Relaxed structures from a DFT study of interstitial H in amorphous InGaZnO4 (cooled at 3 K/ps)

They can include metastable forms and reference structures, such as a clean host or a free molecule. Learned potentials proposed many of the starting structures, and made any amorphous part.

A periodic cell (Ga24HIn24O96Zn24, charge +1), relaxed in r2SCAN:
169
Lattice="12.7998 0 0 0 12.7998 0 0 0 12.7998" pbc="T T T"
In 1.567 2.472 0.126
O 6.992 11.353 0.086
O 1.688 11.768 0.181
O 4.132 6.456 0.292
O 6.425 8.703 0.41
In 3.478 12.726 0.53
O 9.629 10.413 0.599
O 11.57 12.257 0.691
In 9.83 6.429 0.826
O 4.58 3.508 0.869
O 1.879 4.652 0.872
O 11.348 7.716 0.963
Ga 3.481 8.086 0.962
O 1.666 8.007 1.057
O 12.579 1.96 1.167
O 11.792 4.819 1.185
O 4.524 10.901 1.249
O 9.062 4.521 1.25
O 5.292 0.62 1.386
Ga 3.685 5.027 1.364
Ga 0.345 11.546 1.395
O 12.641 9.802 1.46
Zn 9.538 12.228 1.62
O 2.506 1.449 1.726
O 6.475 6.125 1.808
Ga 6.226 11.796 1.781
In 10.776 3.095 1.902
Ga 5.288 2.31 2.083
Ga 0.534 5.073 2.178
Ga 7.55 4.742 2.283
In 10.557 9.217 2.282
O 10.045 1.163 2.365
O 7.038 2.938 2.379
O 8.826 7.892 2.402
Zn 6.767 8.363 2.376
O 4.341 8.239 2.595
Ga 0.749 8.539 2.635
O 7.707 12.681 2.567
In 0.925 1.452 3.103
O 0.513 6.632 3.121
O 6.394 10.403 3.091
O 3.494 5.206 3.167
O 10.037 11.053 3.224
O 0.347 12.13 3.15
O 0.703 3.692 3.416
In 4.16 10.163 3.434
In 8.447 1.727 3.634
O 4.625 2.59 3.763
O 11.986 8.782 3.816
O 1.96 9.404 3.8
O 10.114 3.267 4.012
O 3.171 11.894 3.972
O 7.827 5.036 4.081
In 4.642 6.675 4.098
In 8.091 11.277 4.098
Zn 2.685 3.658 4.161
Zn 8.454 7.038 4.214
In 11.154 12.527 4.243
Zn 3.951 0.815 4.328
O 6.483 7.72 4.333
Zn 6.187 3.773 4.448
O 10.368 6.319 4.38
Ga 11.993 7.045 4.428
O 12.27 1.381 4.628
O 2.276 1.738 4.775
Zn 12.008 3.205 4.828
In 1.367 11.255 4.9
O 9.13 0.147 5.041
O 7.206 2.351 5.214
In 9.52 4.714 5.438
O 8.246 9.772 5.448
O 5.357 5.176 5.464
Zn 1.829 8.336 5.485
O 5.384 0.051 5.615
O 4.685 10.034 5.594
O 3.386 7.26 5.747
O 0.38 7.056 5.86
O 12.185 11.571 5.883
In 6.386 8.935 6.04
O 2.165 4.168 6.103
O 11.968 4.512 6.195
O 8.461 6.486 6.322
Ga 5.939 1.638 6.382
Ga 0.816 5.377 6.447
Zn 4.095 4.338 6.64
O 1.425 9.907 6.584
Ga 4.47 11.578 6.577
Zn 6.671 5.866 6.725
Zn 8.666 0.565 6.838
O 2.76 12.432 6.825
In 2.253 1.913 6.861
O 4.358 2.458 6.854
Zn 12.225 9.846 7.024
Ga 9.005 10.015 7.118
O 10.463 9.001 7.378
O 9.498 4.048 7.486
Ga 3.871 7.278 7.498
O 5.704 7.508 7.474
Zn 12.002 12.742 7.489
Zn 9.714 7.206 7.605
H 2.326 12.127 7.644
O 7.179 1.443 7.702
O 0.51 1.271 7.831
O 8.577 11.64 7.794
O 7.447 9.347 7.941
O 10.192 0.987 8.092
Zn 11.544 4.754 8.128
O 3.826 5.522 8.164
O 0.711 5.564 8.323
O 4.991 11.11 8.309
O 6.417 4.809 8.36
Zn 1.892 9.783 8.551
Ga 9.911 2.669 8.684
Zn 8.239 4.868 8.819
O 3.139 8.287 8.837
O 0.111 9.016 8.811
O 11.443 11.352 8.781
O 10.956 6.407 8.878
O 2.331 2.809 9.031
Zn 6.862 11.015 8.96
Zn 2.218 4.78 9.114
O 8.465 6.787 9.321
In 6.741 7.98 9.346
O 4.639 0.836 9.397
Zn 12.775 7.153 9.371
O 11.441 3.319 9.459
In 6.666 1.859 9.604
Ga 5.054 5.116 9.6
O 2.299 11.414 9.641
In 9.613 12.237 9.559
In 0.365 2.213 9.694
Ga 4.074 11.911 9.723
Ga 11.494 9.75 9.817
O 8.509 3.085 9.87
O 7.441 12.543 10.08
Ga 3.634 2.145 10.159
O 5.078 3.341 10.223
O 5.471 6.765 10.502
Ga 9.92 6.855 10.544
O 9.716 10.303 10.634
O 3.22 5.328 10.678
O 6.57 9.654 10.671
In 3.333 7.462 10.763
O 11.294 8.09 10.82
O 1.159 7.169 11.135
Zn 1.042 11.852 11.115
O 0.223 0.901 11.293
O 10.253 0.061 11.441
O 0.678 3.714 11.374
O 12.406 10.428 11.413
O 4.807 11.79 11.47
O 10.194 5.33 11.599
Ga 6.555 12.682 11.703
O 3.076 1.548 11.785
O 6.727 1.708 11.77
In 8.766 3.693 11.923
O 6.977 4.704 11.928
Zn 1.613 5.399 11.851
Zn 11.728 4.222 11.969
O 8.607 7.405 12.039
Zn 5.655 3.309 12.138
O 3.789 8.978 12.124
In 8.213 9.5 12.106
Ga 10.773 11.165 12.102
In 12.798 8.458 12.447
Ga 5.309 10.067 12.352
Ga 11.54 1.072 12.472
O 10.501 2.665 12.498
In 6.387 6.628 12.559

A periodic cell (Ga24HIn24O96Zn24, charge +1), relaxed in HSE06:
169
Lattice="12.7998 0 0 0 12.7998 0 0 0 12.7998" pbc="T T T"
In 1.549 2.465 0.128
O 6.981 11.357 0.086
O 1.685 11.781 0.197
O 4.14 6.446 0.314
O 6.429 8.706 0.399
O 9.621 10.418 0.595
In 3.467 12.735 0.553
O 11.564 12.266 0.694
In 9.793 6.471 0.815
O 4.598 3.511 0.875
O 1.888 4.642 0.88
O 11.332 7.721 0.946
Ga 3.478 8.072 0.969
O 1.664 8.019 1.053
O 12.563 1.964 1.158
O 9.071 4.553 1.241
O 11.804 4.801 1.198
O 4.518 10.91 1.246
O 5.267 0.619 1.422
Ga 3.688 5.015 1.374
Ga 0.334 11.543 1.396
O 12.635 9.799 1.454
Zn 9.531 12.25 1.618
O 2.473 1.446 1.727
O 6.527 6.157 1.786
Ga 6.219 11.8 1.779
In 10.752 3.108 1.885
Ga 5.278 2.314 2.098
Ga 0.542 5.055 2.182
O 9.951 1.23 2.275
Ga 7.564 4.754 2.278
In 10.562 9.225 2.268
O 7.014 2.967 2.413
O 8.844 7.902 2.408
Zn 6.774 8.344 2.37
O 4.326 8.24 2.606
Ga 0.742 8.533 2.627
O 7.69 12.678 2.582
In 0.905 1.442 3.1
O 0.499 6.625 3.098
O 6.387 10.405 3.082
O 3.514 5.208 3.172
O 10.039 11.063 3.216
O 0.349 12.113 3.156
O 0.717 3.682 3.42
In 4.176 10.158 3.437
In 8.445 1.728 3.636
O 4.596 2.58 3.767
O 11.974 8.768 3.795
O 1.947 9.389 3.798
O 10.1 3.279 4.004
O 3.171 11.863 3.99
O 7.833 5.043 4.074
In 4.631 6.68 4.115
In 8.089 11.28 4.083
Zn 2.686 3.637 4.163
Zn 8.459 7.031 4.218
Zn 3.927 0.802 4.345
O 6.473 7.716 4.343
In 11.16 12.478 4.281
Zn 6.189 3.766 4.435
O 10.373 6.319 4.423
Ga 11.996 7.037 4.414
O 12.205 1.38 4.548
O 2.24 1.708 4.789
Zn 11.994 3.205 4.808
In 1.37 11.225 4.886
O 9.136 0.142 5.034
O 7.197 2.337 5.207
In 9.51 4.709 5.434
O 8.215 9.803 5.446
O 5.356 5.168 5.455
Zn 1.826 8.323 5.482
O 5.372 0.054 5.62
O 4.702 10.04 5.594
O 0.395 7.025 5.831
O 3.402 7.275 5.759
O 12.21 11.583 5.895
In 6.383 8.934 6.039
O 2.175 4.155 6.108
O 11.987 4.484 6.201
O 8.459 6.464 6.331
Ga 5.935 1.633 6.383
Ga 0.82 5.356 6.445
Zn 4.102 4.332 6.644
O 1.422 9.902 6.575
Ga 4.473 11.577 6.579
Zn 6.657 5.873 6.719
Zn 8.664 0.555 6.844
O 4.352 2.449 6.849
In 2.26 1.905 6.866
O 2.778 12.434 6.851
Zn 12.22 9.852 7.035
Ga 8.994 10.015 7.106
O 10.453 9.003 7.318
O 9.505 4.035 7.475
Ga 3.882 7.278 7.507
O 5.707 7.519 7.48
Zn 12.014 12.749 7.516
Zn 9.723 7.211 7.593
O 7.169 1.447 7.705
H 2.347 12.132 7.665
O 0.527 1.28 7.844
O 8.587 11.631 7.802
O 7.45 9.334 7.93
O 10.182 0.982 8.106
Zn 11.553 4.755 8.125
O 3.837 5.524 8.164
O 0.723 5.569 8.316
O 4.997 11.122 8.31
O 6.419 4.828 8.365
Zn 1.894 9.783 8.545
Ga 9.913 2.668 8.685
Zn 8.245 4.869 8.792
O 3.14 8.284 8.839
O 0.108 9.026 8.814
O 11.439 11.345 8.783
O 10.961 6.41 8.871
Zn 6.867 10.999 8.962
O 2.335 2.807 9.058
Zn 2.231 4.778 9.105
O 8.477 6.79 9.321
In 6.76 7.973 9.344
O 4.641 0.838 9.426
O 11.453 3.307 9.435
Zn 12.78 7.158 9.369
In 6.669 1.85 9.609
Ga 5.059 5.123 9.603
O 2.304 11.413 9.645
In 9.617 12.228 9.563
In 0.373 2.223 9.703
Ga 4.075 11.91 9.721
Ga 11.511 9.762 9.839
O 8.511 3.089 9.869
O 7.451 12.534 10.075
Ga 3.641 2.149 10.183
O 5.079 3.35 10.229
O 5.481 6.771 10.502
Ga 9.933 6.864 10.533
O 9.728 10.307 10.644
O 3.225 5.358 10.668
O 6.597 9.641 10.66
In 3.332 7.475 10.756
O 11.304 8.095 10.814
O 1.164 7.175 11.147
Zn 1.05 11.859 11.128
O 0.215 0.91 11.287
O 10.262 0.058 11.435
O 0.685 3.721 11.384
O 12.408 10.43 11.431
O 4.811 11.763 11.458
O 10.211 5.355 11.598
Ga 6.542 12.659 11.68
O 3.067 1.549 11.803
O 6.69 1.677 11.75
In 8.796 3.741 11.898
O 6.995 4.707 11.949
Zn 1.639 5.399 11.857
Zn 11.74 4.234 12.007
O 8.608 7.422 12.029
Zn 5.679 3.306 12.143
O 3.803 8.955 12.132
In 8.212 9.507 12.101
Ga 10.772 11.171 12.109
In 12.795 8.449 12.449
Ga 5.304 10.065 12.368
Ga 11.531 1.081 12.468
O 10.499 2.682 12.471
In 6.38 6.633 12.551

A periodic cell (Ga24HIn24O96Zn24, charge +1), relaxed in r2SCAN:
169
Lattice="12.7998 0 0 0 12.7998 0 0 0 12.7998" pbc="T T T"
O 7.004 11.372 0.042
In 1.602 2.427 0.081
O 4.122 6.442 0.292
O 6.433 8.675 0.37
O 1.673 11.864 0.358
O 9.627 10.421 0.633
O 11.545 12.288 0.729
O 1.887 4.655 0.881
In 9.833 6.454 0.863
Ga 3.517 8.097 0.944
O 4.766 3.605 1.014
O 11.359 7.733 0.985
O 1.7 8.107 1.071
O 12.583 1.995 1.168
O 9.033 4.548 1.247
O 11.762 4.851 1.195
O 4.613 10.81 1.205
In 3.353 12.53 1.344
Ga 3.684 5.015 1.387
O 5.291 0.59 1.484
O 12.625 9.827 1.511
Ga 0.276 11.573 1.499
Zn 9.6 12.251 1.676
O 2.488 1.591 1.785
O 6.521 6.149 1.797
Ga 6.301 11.786 1.755
In 10.764 3.115 1.908
Ga 5.384 2.301 2.145
Ga 0.529 5.099 2.157
Ga 7.536 4.734 2.309
Zn 6.786 8.325 2.334
In 10.574 9.233 2.314
O 7.145 2.901 2.413
O 8.844 7.908 2.415
O 10.137 1.168 2.473
O 4.361 8.203 2.592
O 7.773 12.684 2.55
Ga 0.784 8.599 2.666
In 0.861 1.54 3.123
O 0.532 6.673 3.083
O 6.45 10.396 3.07
O 3.477 5.216 3.187
O 0.375 12.19 3.239
O 10.086 11.071 3.273
O 0.638 3.741 3.426
In 4.241 10.114 3.441
O 3.294 11.983 3.468
In 8.493 1.731 3.69
O 4.735 2.575 3.833
O 12.015 8.806 3.849
O 2.012 9.492 3.82
O 10.118 3.302 4.024
O 7.816 5.055 4.101
In 4.669 6.644 4.109
In 8.119 11.285 4.101
Zn 2.682 3.697 4.156
Zn 8.46 7.07 4.23
O 10.374 6.335 4.349
O 6.484 7.724 4.332
In 11.176 12.555 4.336
Zn 3.974 0.795 4.363
Ga 12.006 7.051 4.396
Zn 6.237 3.769 4.515
O 2.311 1.805 4.691
O 12.313 1.407 4.771
Zn 11.987 3.239 4.842
In 1.442 11.322 4.988
O 9.132 0.147 5.081
O 7.281 2.369 5.311
In 9.532 4.749 5.443
O 8.236 9.768 5.437
O 5.352 5.153 5.509
Zn 1.86 8.335 5.454
O 5.45 0.02 5.567
O 4.665 10.069 5.57
O 3.415 7.269 5.728
O 0.399 7.069 5.814
O 12.189 11.544 5.925
In 6.365 8.96 6.024
O 2.165 4.186 6.07
O 11.971 4.558 6.196
O 8.481 6.494 6.333
O 2.728 12.395 6.344
Ga 5.936 1.615 6.362
Ga 0.838 5.402 6.413
Ga 4.398 11.63 6.547
Zn 4.067 4.257 6.641
O 1.392 9.836 6.58
Zn 6.686 5.862 6.733
In 2.244 1.749 6.775
Zn 8.652 0.584 6.874
O 4.335 2.373 6.896
Zn 12.213 9.742 6.947
Ga 8.98 10.027 7.109
O 10.435 9.004 7.325
O 9.518 4.054 7.474
Ga 3.902 7.245 7.476
O 5.728 7.513 7.453
Zn 9.729 7.228 7.622
Zn 12.107 12.625 7.565
O 7.08 1.333 7.756
O 8.598 11.649 7.806
O 7.39 9.412 7.922
O 0.706 1.024 8.026
O 10.202 0.994 8.101
Zn 11.595 4.804 8.117
O 3.903 5.494 8.141
O 0.719 5.667 8.281
O 4.959 11.261 8.296
O 6.525 4.815 8.383
Zn 1.827 9.697 8.507
Ga 9.984 2.69 8.652
Zn 8.349 4.954 8.813
O 3.146 8.238 8.809
O 0.033 8.979 8.787
H 2.428 0.438 8.936
O 2.203 2.994 8.894
O 10.933 6.396 8.914
Zn 6.845 11.091 8.938
O 11.438 11.35 8.863
Zn 2.232 4.925 9.069
O 3.353 0.593 9.232
O 8.482 6.868 9.33
In 6.737 8.018 9.332
O 11.509 3.337 9.399
Zn 12.758 7.152 9.42
In 6.895 2.003 9.636
Ga 5.129 5.078 9.583
In 9.63 12.239 9.572
In 0.383 2.233 9.724
Ga 3.902 11.648 9.764
O 5.108 3.176 9.934
O 8.636 3.153 9.894
Ga 11.513 9.754 9.863
O 2.222 10.995 9.908
Ga 3.48 2.309 10.006
O 7.473 12.609 10.063
O 5.488 6.763 10.47
Ga 9.917 6.872 10.585
O 6.59 9.678 10.65
O 3.293 5.279 10.656
In 3.357 7.444 10.746
O 9.719 10.305 10.677
O 11.319 8.078 10.858
O 1.195 7.134 11.153
Zn 1.079 11.777 11.279
O 4.867 11.777 11.319
O 10.347 0.077 11.422
O 0.361 0.932 11.382
O 0.636 3.725 11.394
O 12.404 10.412 11.489
O 10.159 5.322 11.609
O 6.645 1.708 11.741
Ga 6.519 12.681 11.654
O 3.353 2.171 11.786
O 6.801 4.595 11.832
Zn 1.669 5.346 11.834
In 8.688 3.743 11.984
Zn 11.697 4.233 11.997
Zn 5.315 3.138 12.057
O 8.619 7.392 12.057
O 3.821 8.963 12.092
In 8.219 9.489 12.124
Ga 10.766 11.171 12.135
Ga 5.33 10.073 12.296
Ga 11.57 1.101 12.493
O 10.457 2.666 12.527
In 6.359 6.56 12.533
In 0.026 8.443 12.479

A periodic cell (Ga24HIn24O96Zn24, charge +1), relaxed in HSE06:
169
Lattice="12.7998 0 0 0 12.7998 0 0 0 12.7998" pbc="T T T"
O 6.998 11.372 0.042
In 1.591 2.422 0.083
O 4.127 6.432 0.313
O 6.443 8.67 0.361
O 1.672 11.862 0.375
O 9.623 10.424 0.629
O 11.544 12.295 0.733
O 1.893 4.652 0.89
In 9.806 6.483 0.856
Ga 3.513 8.085 0.949
O 4.767 3.6 1.024
O 11.345 7.736 0.969
O 1.698 8.127 1.068
O 12.573 2.001 1.162
O 9.041 4.569 1.24
O 11.767 4.836 1.212
O 4.611 10.814 1.2
Ga 3.686 5.006 1.399
In 3.343 12.519 1.37
O 5.272 0.586 1.518
O 12.617 9.825 1.509
Ga 0.268 11.569 1.504
Zn 9.59 12.266 1.673
O 2.458 1.569 1.781
O 6.56 6.163 1.777
Ga 6.293 11.788 1.752
In 10.744 3.122 1.896
Ga 5.371 2.3 2.16
Ga 0.533 5.085 2.161
Ga 7.548 4.74 2.305
Zn 6.795 8.315 2.331
In 10.577 9.239 2.301
O 10.068 1.214 2.41
O 8.86 7.912 2.42
O 7.121 2.921 2.45
O 4.347 8.205 2.6
O 7.759 12.679 2.561
Ga 0.779 8.601 2.661
In 0.845 1.531 3.118
O 0.519 6.671 3.059
O 6.447 10.396 3.061
O 3.493 5.219 3.194
O 0.378 12.174 3.246
O 10.087 11.078 3.266
O 0.651 3.733 3.427
In 4.255 10.11 3.44
O 3.3 11.962 3.471
In 8.491 1.731 3.693
O 4.703 2.571 3.837
O 12.002 8.794 3.829
O 1.999 9.488 3.823
O 10.105 3.311 4.019
O 7.823 5.058 4.095
In 4.657 6.651 4.125
In 8.119 11.287 4.085
Zn 2.679 3.68 4.157
Zn 8.462 7.057 4.231
O 6.475 7.719 4.341
Zn 3.954 0.786 4.374
O 10.38 6.333 4.383
Ga 12.008 7.045 4.38
In 11.178 12.519 4.358
Zn 6.236 3.759 4.502
O 12.26 1.404 4.704
O 2.277 1.782 4.702
Zn 11.977 3.241 4.823
In 1.445 11.306 4.989
O 9.136 0.142 5.073
O 7.267 2.351 5.303
In 9.527 4.745 5.441
O 8.205 9.8 5.439
O 5.352 5.147 5.497
Zn 1.853 8.329 5.453
O 5.434 0.026 5.579
O 4.681 10.074 5.56
O 3.429 7.29 5.739
O 0.41 7.042 5.783
O 12.206 11.559 5.937
In 6.362 8.959 6.021
O 2.174 4.185 6.069
O 11.987 4.532 6.203
O 8.483 6.473 6.342
O 2.727 12.378 6.337
Ga 5.931 1.61 6.371
Ga 0.838 5.386 6.408
Ga 4.398 11.624 6.542
Zn 4.07 4.256 6.638
O 1.384 9.831 6.579
Zn 6.673 5.871 6.724
In 2.255 1.73 6.775
Zn 8.651 0.573 6.88
O 4.325 2.366 6.891
Zn 12.205 9.755 6.962
Ga 8.968 10.028 7.101
O 10.422 9.008 7.28
O 9.526 4.043 7.465
Ga 3.91 7.251 7.483
O 5.73 7.526 7.459
Zn 9.737 7.234 7.615
Zn 12.119 12.637 7.588
O 7.076 1.347 7.763
O 8.605 11.641 7.815
O 7.389 9.403 7.915
O 0.72 1.044 8.029
O 10.188 0.993 8.117
Zn 11.605 4.802 8.117
O 3.91 5.501 8.136
O 0.726 5.674 8.272
O 4.956 11.262 8.291
O 6.527 4.838 8.384
Zn 1.824 9.696 8.509
Ga 9.984 2.691 8.655
Zn 8.354 4.959 8.785
O 3.147 8.236 8.814
O 0.026 8.988 8.793
O 2.209 2.994 8.92
O 10.935 6.395 8.91
Zn 6.847 11.079 8.937
O 11.436 11.347 8.865
H 2.454 0.46 8.961
Zn 2.24 4.924 9.054
O 3.374 0.607 9.257
O 8.493 6.873 9.331
In 6.754 8.01 9.331
O 11.522 3.319 9.376
Zn 12.758 7.156 9.418
In 6.901 2.004 9.643
Ga 5.132 5.091 9.576
In 9.636 12.232 9.576
In 0.394 2.242 9.732
Ga 3.904 11.649 9.757
O 5.118 3.195 9.938
O 8.634 3.157 9.893
Ga 11.525 9.764 9.883
O 2.223 11.013 9.901
Ga 3.494 2.327 10.022
O 7.487 12.6 10.058
O 5.499 6.765 10.471
O 3.295 5.309 10.644
Ga 9.928 6.88 10.579
O 6.616 9.661 10.646
In 3.354 7.452 10.74
O 9.732 10.308 10.686
O 11.328 8.082 10.853
O 1.2 7.139 11.165
O 4.881 11.739 11.3
Zn 1.086 11.777 11.296
O 10.357 0.073 11.419
O 0.358 0.944 11.381
O 0.638 3.731 11.403
O 12.406 10.41 11.505
O 10.175 5.341 11.61
Ga 6.518 12.654 11.631
O 6.602 1.675 11.712
O 3.339 2.198 11.794
Zn 1.69 5.342 11.838
O 6.822 4.594 11.86
In 8.718 3.785 11.966
Zn 11.707 4.239 12.033
O 8.63 7.405 12.05
Zn 5.33 3.138 12.068
O 3.837 8.938 12.097
In 8.224 9.491 12.119
Ga 10.768 11.176 12.142
Ga 5.335 10.062 12.305
Ga 11.565 1.108 12.493
O 10.454 2.677 12.509
In 6.348 6.559 12.531
In 0.022 8.434 12.482

A periodic cell (Ga24HIn24O96Zn24, charge -1), relaxed in r2SCAN:
169
Lattice="12.7998 0 0 0 12.7998 0 0 0 12.7998" pbc="T T T"
In 1.536 2.427 0.045
O 7.035 11.378 0.077
O 4.099 6.425 0.31
O 1.676 11.854 0.34
O 6.426 8.67 0.375
O 9.622 10.401 0.633
In 9.957 6.323 0.773
O 11.526 12.273 0.762
O 1.811 4.67 0.876
O 11.333 7.761 0.94
O 4.752 3.633 1.026
Ga 3.493 8.071 0.955
O 1.678 8.101 1.082
O 12.53 2.026 1.176
O 8.969 4.517 1.196
O 4.598 10.801 1.244
O 11.668 4.941 1.335
Ga 3.616 4.998 1.381
In 3.335 12.533 1.357
O 5.268 0.584 1.496
O 12.614 9.823 1.511
Ga 0.279 11.566 1.481
Zn 9.535 12.251 1.645
O 2.436 1.581 1.762
In 10.726 3.162 1.842
O 6.491 6.183 1.836
Ga 6.284 11.771 1.764
Ga 5.341 2.307 2.13
O 9.963 1.259 2.242
Ga 0.486 5.114 2.19
Ga 7.517 4.761 2.304
In 10.539 9.207 2.301
O 7.081 2.938 2.441
Zn 6.814 8.318 2.351
O 8.833 7.915 2.462
O 4.334 8.195 2.599
O 7.724 12.677 2.597
Ga 0.766 8.605 2.675
In 0.827 1.542 3.1
O 0.535 6.691 3.124
O 6.453 10.368 3.073
O 3.439 5.218 3.182
O 10.055 11.071 3.246
O 0.388 12.156 3.236
O 0.639 3.746 3.443
In 4.241 10.107 3.437
O 3.284 11.983 3.502
In 8.494 1.743 3.655
O 4.666 2.57 3.811
O 11.984 8.81 3.848
O 1.998 9.491 3.826
O 10.095 3.296 4.016
O 7.824 5.067 4.095
In 4.66 6.635 4.092
In 8.097 11.286 4.122
Zn 2.667 3.674 4.161
Zn 8.467 7.061 4.243
In 11.195 12.447 4.345
Zn 3.953 0.806 4.415
O 10.383 6.332 4.421
Ga 12.003 7.064 4.432
O 6.471 7.719 4.359
Zn 6.203 3.753 4.478
O 12.186 1.396 4.619
O 2.246 1.77 4.712
Zn 11.968 3.232 4.834
In 1.491 11.344 4.997
O 9.162 0.146 5.06
O 7.275 2.371 5.251
In 9.512 4.719 5.457
O 5.348 5.146 5.482
Zn 1.858 8.34 5.463
O 8.242 9.769 5.454
O 4.669 10.068 5.55
O 5.486 12.794 5.57
O 3.417 7.282 5.719
O 0.388 7.083 5.861
O 12.209 11.521 5.943
O 2.186 4.232 6.039
In 6.362 8.962 6.039
O 11.982 4.528 6.207
O 8.476 6.476 6.339
Ga 5.985 1.596 6.352
Ga 0.836 5.395 6.431
O 2.77 12.409 6.392
O 1.434 9.859 6.586
Ga 4.435 11.613 6.567
Zn 4.074 4.258 6.654
Zn 6.665 5.881 6.708
In 2.259 1.748 6.815
O 4.371 2.373 6.771
Zn 8.687 0.549 6.864
Zn 12.256 9.738 6.979
Ga 9.003 9.994 7.128
O 10.466 8.974 7.332
O 9.547 4.037 7.518
Ga 3.873 7.254 7.477
O 5.699 7.527 7.455
Zn 9.743 7.182 7.623
Zn 12.019 12.665 7.555
O 0.433 1.284 7.731
O 7.187 1.415 7.707
O 8.597 11.619 7.803
O 7.431 9.352 7.934
O 10.179 0.965 8.139
Zn 11.596 4.718 8.136
O 3.871 5.509 8.135
O 0.718 5.61 8.306
O 4.958 11.098 8.274
O 6.477 4.882 8.363
Zn 1.899 9.808 8.525
Ga 9.916 2.646 8.715
O 2.337 2.913 8.766
Zn 8.282 4.87 8.843
O 3.105 8.248 8.799
O 0.095 9.023 8.81
O 10.968 6.358 8.903
O 11.423 11.369 8.87
Zn 6.827 11.014 8.973
Zn 2.238 4.808 9.071
O 8.49 6.815 9.313
In 6.741 7.959 9.331
O 4.652 0.781 9.399
Zn 12.778 7.161 9.385
O 11.511 3.227 9.466
In 6.606 1.864 9.591
Ga 5.081 5.09 9.592
In 9.58 12.225 9.605
In 0.522 2.064 9.662
Ga 4.026 11.873 9.724
O 2.342 11.162 9.844
O 8.504 3.072 9.876
Ga 11.529 9.768 9.863
H 2.151 0.835 10.014
Ga 3.465 2.046 10.022
O 5.026 3.289 10.013
O 7.446 12.544 10.076
O 5.457 6.766 10.484
Ga 9.915 6.857 10.563
O 6.618 9.624 10.649
O 3.206 5.347 10.656
In 3.313 7.462 10.733
O 9.732 10.285 10.679
O 11.314 8.08 10.821
O 1.153 7.166 11.158
Zn 1.143 11.887 11.217
O 0.643 3.704 11.298
O 0.214 0.931 11.438
Zn 11.558 4.007 11.404
O 4.886 11.698 11.387
O 10.245 0.043 11.487
O 10.122 5.262 11.534
O 12.43 10.444 11.478
Ga 6.502 12.679 11.68
O 6.658 1.718 11.775
O 3.338 2.258 11.838
Zn 1.588 5.347 11.815
O 6.762 4.617 11.878
Zn 5.231 3.155 12.033
In 8.558 3.618 11.968
O 8.652 7.371 12.059
O 3.801 8.942 12.113
In 8.224 9.461 12.125
Ga 10.772 11.157 12.145
Ga 5.311 10.052 12.302
O 10.421 2.676 12.433
Ga 11.478 1.093 12.534
In 0.022 8.469 12.467
In 6.33 6.555 12.559
